Relaxed structures: Al(001) on AlF3(01−12) (rhombohedral trifluoride structure)

The metal film is strained to fit the substrate, and the learned potential PET-MAD placed it. DFT then relaxed the substrate's upper half and the film's two nearest planes, with the rest of the film rigid.

The strained film alone (48 Al atoms), relaxed in r2SCAN+rVV10:
48
Lattice="0 10.0044 0 -9.603 -5.0022 0 0 0 29.5409" pbc="T T F"
Al -9.098 -4.739 17.791
Al -6.715 -3.456 17.791
Al -4.292 -2.203 17.795
Al -8.305 -0.984 17.789
Al -5.878 0.23 17.796
Al -3.477 1.477 17.798
Al -7.484 2.761 17.79
Al -1.125 2.799 17.788
Al -5.06 3.969 17.775
Al -2.729 5.332 17.818
Al -0.258 6.474 17.775
Al -1.841 8.933 17.776
Al -8.715 -2.86 19.842
Al -7.902 0.891 19.848
Al -1.504 0.885 19.837
Al -9.495 3.385 19.845
Al -3.107 3.4 19.827
Al -7.093 4.637 19.831
Al -0.701 4.645 19.845
Al -4.714 5.904 19.816
Al -6.304 -1.617 19.852
Al -3.903 -0.361 19.855
Al -5.496 2.124 19.85
Al -2.307 7.143 19.864
Al -9.113 -4.739 21.914
Al -6.712 -3.489 21.914
Al -4.311 -2.238 21.914
Al -8.312 -0.988 21.914
Al -1.91 -0.987 21.914
Al -5.912 0.263 21.914
Al -3.511 1.514 21.914
Al -7.512 2.764 21.914
Al -1.11 2.764 21.914
Al -5.111 4.015 21.914
Al -2.711 5.265 21.914
Al -0.31 6.516 21.914
Al -8.713 -2.863 23.908
Al -6.312 -1.613 23.908
Al -3.911 -0.362 23.908
Al -7.912 0.888 23.908
Al -1.51 0.888 23.908
Al -5.511 2.139 23.908
Al -9.513 3.389 23.908
Al -3.111 3.39 23.908
Al -7.112 4.64 23.908
Al -0.71 4.64 23.908
Al -4.711 5.891 23.908
Al -2.31 7.141 23.908

The substrate's slab alone (24 Al and 72 F atoms), relaxed in r2SCAN+rVV10:
96
Lattice="0 10.0044 0 -9.603 -5.0022 0 0 0 29.5409" pbc="T T F"
F -6.719 -2.803 5.5
F -6.719 2.199 5.5
F -1.917 2.199 5.5
F -1.917 7.201 5.5
F -8.313 0.629 6.813
F -3.512 0.629 6.813
F -8.313 5.631 6.813
F -3.512 5.631 6.813
F -8.71 -1.829 6.856
F -3.908 -1.829 6.856
F -8.71 3.173 6.856
F -3.908 3.173 6.856
Al -7.235 -2.903 7.082
Al -7.235 2.099 7.082
Al -2.433 2.099 7.082
Al -2.433 7.102 7.082
Al -9.601 -0.418 7.382
Al -4.8 -0.418 7.382
Al -9.601 4.584 7.382
Al -4.8 4.584 7.382
F -5.834 0.99 7.54
F -1.032 0.99 7.54
F -5.834 5.992 7.54
F -1.032 5.992 7.54
F -6.246 -1.407 7.564
F -6.246 3.596 7.564
F -1.445 3.596 7.564
F -1.445 8.598 7.564
F -7.662 -2.998 8.924
F -7.662 2.004 8.924
F -2.861 2.004 8.924
F -2.861 7.006 8.924
F -9.056 -0.488 9.027
F -4.255 -0.488 9.027
F -9.056 4.514 9.027
F -4.255 4.514 9.027
F -5.759 -2.074 10.357
F -6.245 0.427 10.357
F -1.443 0.427 10.357
F -5.759 2.929 10.357
F -0.957 2.929 10.357
F -6.245 5.43 10.357
F -1.443 5.43 10.357
F -0.957 7.931 10.357
Al -7.202 -3.091 10.707
Al -4.801 -0.59 10.707
Al -7.202 1.911 10.707
Al -2.401 1.911 10.707
Al -4.801 4.412 10.707
Al 0 4.412 10.707
Al -2.401 6.913 10.707
Al 0 9.414 10.707
F -8.637 -4.107 11.068
F -8.159 -1.619 11.068
F -3.357 -1.619 11.068
F -8.637 0.895 11.068
F -3.836 0.895 11.068
F -8.159 3.383 11.068
F -3.357 3.383 11.068
F -3.836 5.898 11.068
F -6.645 -3.194 12.387
F -6.645 1.808 12.387
F -1.843 1.808 12.387
F -1.843 6.811 12.387
F -5.258 -0.684 12.489
F -5.258 4.318 12.489
F -0.457 4.318 12.489
F -0.457 9.321 12.489
F -8.639 -2.276 13.849
F -8.639 2.727 13.849
F -3.837 2.727 13.849
F -3.837 7.729 13.849
F -8.228 0.33 13.872
F -3.426 0.33 13.872
F -8.228 5.332 13.872
F -3.426 5.332 13.872
Al -7.192 -3.265 14.03
Al -7.192 1.738 14.03
Al -2.39 1.738 14.03
Al -2.39 6.74 14.03
Al -4.826 -0.78 14.332
Al -4.826 4.222 14.332
Al -0.024 4.222 14.332
Al -0.024 9.224 14.332
F -6.3 -1.855 14.559
F -5.906 0.689 14.601
F -1.105 0.689 14.601
F -6.3 3.147 14.559
F -1.499 3.147 14.559
F -5.906 5.691 14.601
F -1.105 5.691 14.601
F -1.499 8.15 14.559
F -9.111 -0.878 15.913
F -4.309 -0.878 15.913
F -9.111 4.124 15.913
F -4.309 4.124 15.913

The strained film alone (48 Al atoms), relaxed in r2SCAN+rVV10:
48
Lattice="0 10.0044 0 -9.603 -5.0022 0 0 0 29.5409" pbc="T T F"
Al -8.429 -1.233 17.962
Al -6.029 0.017 17.962
Al -3.628 1.268 17.962
Al -7.629 2.518 17.962
Al -1.227 2.518 17.962
Al -5.228 3.769 17.962
Al -9.23 5.019 17.962
Al -2.828 5.019 17.962
Al -6.829 6.27 17.962
Al -0.427 6.27 17.962
Al -4.428 7.521 17.962
Al -2.027 8.771 17.962
Al -8.831 -3.109 20.016
Al -6.431 -1.858 20.016
Al -4.03 -0.608 20.016
Al -8.031 0.643 20.016
Al -1.629 0.643 20.016
Al -5.63 1.894 20.016
Al -3.229 3.144 20.016
Al -7.231 4.395 20.016
Al -0.829 4.395 20.016
Al -4.83 5.645 20.016
Al -2.429 6.896 20.016
Al -0.029 8.146 20.016
Al -8.429 -1.231 22.062
Al -6.028 0.02 22.062
Al -3.627 1.27 22.062
Al -7.629 2.521 22.062
Al -1.227 2.521 22.062
Al -5.228 3.771 22.062
Al -9.229 5.022 22.062
Al -2.827 5.022 22.062
Al -6.829 6.272 22.062
Al -0.426 6.273 22.062
Al -4.428 7.523 22.062
Al -2.027 8.774 22.062
Al -8.829 -3.107 24.056
Al -6.428 -1.856 24.056
Al -4.028 -0.605 24.056
Al -8.029 0.645 24.056
Al -1.627 0.645 24.056
Al -5.628 1.896 24.056
Al -3.227 3.146 24.056
Al -7.229 4.397 24.056
Al -0.827 4.397 24.056
Al -4.828 5.647 24.056
Al -2.427 6.898 24.056
Al -0.026 8.148 24.056
